Relaxed crystal structures

CeZrF7 (P21), relaxed in r2SCAN+U:
{"group": "P2_1", "cell": {"a": 6.3, "b": 5.901, "c": 8.503, "beta": 102.65}, "sites": [["Ce", "2a", 0.1581, 0, 0.1873], ["Zr", "2a", 0.3108, -0.0091, 0.7237], ["F", "2a", 0.0694, 0.218, 0.7107], ["F", "2a", 0.0597, 0.3186, 0.0253], ["F", "2a", 0.1036, 0.7269, 0.7104], ["F", "2a", 0.263, 0.9985, 0.4824], ["F", "2a", 0.3559, 0.9842, 0.9655], ["F", "2a", 0.4539, 0.2568, 0.2702], ["F", "2a", 0.4519, 0.7279, 0.2554]]}

KCeF4 (I41/amd), relaxed in r2SCAN+U:
{"group": "I4_1/amd", "origin": 2, "cell": {"a": 5.943, "c": 11.348}, "sites": [["K", "4a", 0, 0.75, 0.125], ["Ce", "4b", 0, 0.25, 0.375], ["F", "16f", 0.2832, 0, 0]]}

LaCeTeF4 (R3m), relaxed in r2SCAN+U:
{"group": "R3m", "cell": {"a": 4.213, "c": 24.431}, "sites": [["Te", "3a", 0, 0, 0], ["Ce", "3a", 0, 0, 0.2387], ["La", "3a", 0, 0, 0.7621], ["F", "3a", 0, 0, 0.4362], ["F", "3a", 0, 0, 0.5649], ["F", "3a", 0, 0, 0.1408], ["F", "3a", 0, 0, 0.8614]]}

La2TeF4 (R-3m), relaxed in r2SCAN+U:
{"group": "R-3m", "cell": {"a": 4.229, "c": 24.536}, "sites": [["La", "6c", 0, 0, 0.2384], ["Te", "3a", 0, 0, 0], ["F", "6c", 0, 0, 0.1396], ["F", "6c", 0, 0, 0.4356]]}

LaCeTeF4 (P63mc), relaxed in r2SCAN+U:
{"group": "P6_3mc", "cell": {"a": 4.211, "c": 16.321}, "sites": [["Te", "2b", "1/3", "2/3", 0], ["La", "2b", "1/3", "2/3", 0.6433], ["Ce", "2b", "1/3", "2/3", 0.3579], ["F", "2a", 0, 0, 0.1535], ["F", "2a", 0, 0, 0.348], ["F", "2b", "1/3", "2/3", 0.2111], ["F", "2b", "1/3", "2/3", 0.7923]]}

CeBiThF4 (P63mc), relaxed in r2SCAN+U:
{"group": "P6_3mc", "cell": {"a": 4.211, "c": 16.311}, "sites": [["Bi", "2b", "1/3", "2/3", 0], ["Th", "2b", "1/3", "2/3", 0.6359], ["Ce", "2b", "1/3", "2/3", 0.3577], ["F", "2a", 0, 0, 0.1579], ["F", "2a", 0, 0, 0.3415], ["F", "2b", "1/3", "2/3", 0.2036], ["F", "2b", "1/3", "2/3", 0.7796]]}

LaCeTeF4 (R3m), relaxed in HSE06:
{"group": "R3m", "cell": {"a": 4.209, "c": 24.41}, "sites": [["Te", "3a", 0, 0, 0], ["Ce", "3a", 0, 0, 0.2391], ["La", "3a", 0, 0, 0.7618], ["F", "3a", 0, 0, 0.435], ["F", "3a", 0, 0, 0.5661], ["F", "3a", 0, 0, 0.1411], ["F", "3a", 0, 0, 0.8612]]}

Ce5AsTe2F8 (R3m), relaxed in r2SCAN+U:
{"group": "R3m", "cell": {"a": 4.215, "c": 59.604}, "sites": [["Te", "3a", 0, 0, 0], ["Te", "3a", 0, 0, 0.8029], ["As", "3a", 0, 0, 0.5331], ["Ce", "3a", 0, 0, 0.7048], ["Ce", "3a", 0, 0, 0.0964], ["Ce", "3a", 0, 0, 0.173], ["Ce", "3a", 0, 0, 0.9021], ["Ce", "3a", 0, 0, 0.627], ["F", "3a", 0, 0, 0.3751], ["F", "3a", 0, 0, 0.057], ["F", "3a", 0, 0, 0.7457], ["F", "3a", 0, 0, 0.428], ["F", "3a", 0, 0, 0.2394], ["F", "3a", 0, 0, 0.5876], ["F", "3a", 0, 0, 0.9429], ["F", "3a", 0, 0, 0.2919]]}

CeAs (Fm-3m), relaxed in r2SCAN+U:
{"group": "Fm-3m", "cell": {"a": 6.125}, "sites": [["Ce", "4a", 0, 0, 0], ["As", "4b", 0.5, 0.5, 0.5]]}

Rb2CeF6 (Cmcm), relaxed in r2SCAN+U:
{"group": "Cmcm", "cell": {"a": 6.91, "b": 12.054, "c": 7.504}, "sites": [["Ce", "4c", 0, 0.0491, 0.25], ["Rb", "8f", 0, 0.3428, 0.0009], ["F", "8f", 0, 0.1025, 0.9567], ["F", "8g", 0.1939, 0.1978, 0.25], ["F", "8g", 0.2968, -0.0126, 0.25]]}

Ce3AcTe2F8 (P3m1), relaxed in r2SCAN+U:
{"group": "P3m1", "cell": {"a": 4.242, "c": 16.395}, "sites": [["Te", "1b", "1/3", "2/3", 0], ["Te", "1c", "2/3", "1/3", 0.5078], ["Ac", "1c", "2/3", "1/3", 0.1486], ["Ce", "1b", "1/3", "2/3", 0.3673], ["Ce", "1b", "1/3", "2/3", 0.6491], ["Ce", "1c", "2/3", "1/3", 0.8601], ["F", "1a", 0, 0, 0.1601], ["F", "1b", "1/3", "2/3", 0.2196], ["F", "1c", "2/3", "1/3", 0.3025], ["F", "1a", 0, 0, 0.3562], ["F", "1a", 0, 0, 0.6584], ["F", "1c", "2/3", "1/3", 0.7146], ["F", "1b", "1/3", "2/3", 0.794], ["F", "1a", 0, 0, 0.8497]]}

Th3As4 (I-43d), relaxed in r2SCAN+U:
{"group": "I-43d", "cell": {"a": 8.904}, "sites": [["Th", "12a", 0.375, 0, 0.25], ["As", "16c", 0.0779, 0.0779, 0.0779]]}

Ce3AcTe2F8 (P-6m2), relaxed in r2SCAN+U:
{"group": "P-6m2", "cell": {"a": 4.243, "c": 16.409}, "sites": [["Ac", "1a", 0, 0, 0], ["Ce", "2h", "1/3", "2/3", 0.2214], ["Ce", "1d", "1/3", "2/3", 0.5], ["Te", "2g", 0, 0, 0.3615], ["F", "1e", "2/3", "1/3", 0], ["F", "1f", "2/3", "1/3", 0.5], ["F", "2g", 0, 0, 0.1551], ["F", "2h", "1/3", "2/3", 0.0769], ["F", "2i", "2/3", "1/3", 0.2097]]}

Ce3AcTe2F8 (Pmc21), relaxed in r2SCAN+U:
{"group": "Pmc2_1", "cell": {"a": 4.241, "b": 7.343, "c": 16.405}, "sites": [["Te", "2a", 0, 0.3279, 0], ["Te", "2b", 0.5, 0.8378, -0.0021], ["Ac", "2a", 0, 0.667, 0.1435], ["Ce", "2b", 0.5, 0.1662, 0.1447], ["Ce", "2a", 0, 0.3334, 0.3581], ["Ce", "2b", 0.5, 0.8339, 0.3596], ["F", "2a", 0, 0.009, 0.1535], ["F", "2b", 0.5, 0.4903, 0.1547], ["F", "2a", 0, 0.0014, 0.3471], ["F", "2b", 0.5, 0.4991, 0.3487], ["F", "2a", 0, 0.3331, 0.2129], ["F", "2b", 0.5, 0.8345, 0.2116], ["F", "2a", 0, 0.6673, 0.2962], ["F", "2b", 0.5, 0.1664, 0.2905]]}
